Relaxed structures: P63/mmc V2AlC(10-10) on Pm-3m MgAg(110)

2 cells of V2AlC(10-10) on 5 of MgAg(110), with [1-210] along [1-11]; the film is strained by +4.7% and −3.4% in the plane and +0.0% along its normal. The learned potential PET-MAD placed the film on the substrate, for up to three pairs of terminations. DFT then relaxed up to 6 Å on each side of the interface, with the rest of the substrate held and the rest of the film rigid, and the same atoms of each slab alone.

The strained slab of P63/mmc V2AlC(10-10) alone (20 Al, 20 C and 40 V atoms), relaxed in r2SCAN+rVV10:
80
Lattice="3.2858 4.6468 0 -9.8574 9.2937 0 0 0 25.92" pbc="T T F"
Al 0.022 2.218 6.457
Al 1.665 4.541 6.457
V -1.006 4.499 7.35
V 0.637 6.822 7.35
V -8.808 9.231 7.35
V -7.165 11.554 7.35
C -2.886 4.038 7.849
C -1.244 6.361 7.849
C -6.928 9.691 7.849
C -5.285 12.015 7.849
V -2.899 5.745 8.8
V -6.916 7.984 8.8
V -1.256 8.069 8.8
V -5.273 10.307 8.8
Al -0.801 1.056 8.895
Al 0.842 3.379 8.895
V -1.893 3.347 9.643
Al -5.729 5.703 9.583
V -0.25 5.67 9.644
Al -4.086 8.026 9.583
V -7.923 10.381 9.642
V -6.28 12.704 9.642
C -2.042 5.144 10.476
C -0.399 7.468 10.476
C -7.774 8.585 10.475
C -6.132 10.908 10.475
Al 0.021 2.218 11.296
Al 1.664 4.541 11.296
V -3.808 4.597 11.309
V -2.165 6.92 11.309
V -6.008 9.132 11.308
V -4.365 11.456 11.308
V -1.079 4.5 12.108
V 0.564 6.824 12.108
Al -4.908 6.865 12.123
V -8.738 9.228 12.106
Al -3.265 9.189 12.123
V -7.095 11.551 12.106
C -2.858 3.959 12.963
C -1.215 6.282 12.963
C -6.962 9.77 12.961
C -5.319 12.093 12.961
Al -0.796 1.058 13.765
Al 0.846 3.382 13.765
V -2.992 5.736 13.802
V -6.827 7.994 13.8
V -1.349 8.059 13.802
V -5.184 10.317 13.8
V -1.902 3.305 14.587
V -0.259 5.629 14.587
Al -5.723 5.706 14.602
Al -4.08 8.029 14.602
V -7.914 10.423 14.587
V -6.271 12.746 14.587
C -2.029 5.08 15.425
C -0.386 7.404 15.425
C -7.786 8.648 15.425
C -6.143 10.972 15.425
V -5.973 9.171 16.245
V -4.33 11.495 16.245
Al 0.025 2.217 16.287
Al 1.668 4.54 16.287
V -3.84 4.558 16.252
V -2.197 6.881 16.252
Al -4.899 6.868 17.013
Al -3.256 9.191 17.013
V -1.165 4.462 17.068
V 0.478 6.785 17.068
V -8.638 9.262 17.076
V -6.995 11.586 17.076
C -2.823 3.852 18.008
C -1.18 6.176 18.008
C -6.976 9.873 18.011
C -5.333 12.196 18.011
V -3.04 5.704 18.516
V -6.758 8.023 18.515
V -1.397 8.028 18.516
V -5.115 10.346 18.515
Al -5.722 5.703 19.338
Al -4.079 8.027 19.338
